Relaxed structures: CuSn with Ag on 5 of 10 Cu sites and Al on 1 of 10 Sn sites

The cell and atoms relaxed within their starting symmetry. The learned potential PET-MAD chose the sites of any additives.

The crystal (Ag5AlCu5Sn9), relaxed in r2SCAN:
20
Lattice="6.7959 0.0023 0.1672 0.0022 7.2644 -0.0001 0.1389 -3.6321 8.2705" pbc="T T T"
Sn 4.263 6.087 0.821
Sn 1.184 4.844 0.931
Cu 2.057 -0.006 1.704
Ag 5.461 3.643 1.779
Sn 2.916 2.422 2.366
Sn 6.608 1.189 2.787
Cu 0.721 3.625 3.32
Ag 4.017 0.12 3.613
Sn 1.59 -1.277 4.04
Sn 5.254 4.854 4.377
Cu 6.186 -0.006 5.129
Ag 2.823 3.362 5.056
Sn 0.21 2.412 5.651
Al 4.19 1.218 6.173
Ag 1.659 0.114 6.501
Cu 4.852 3.619 6.73
Sn 5.764 -1.174 7.424
Sn 2.658 -2.404 7.581
Cu 3.561 0.028 8.321
Ag 6.932 -3.589 8.427
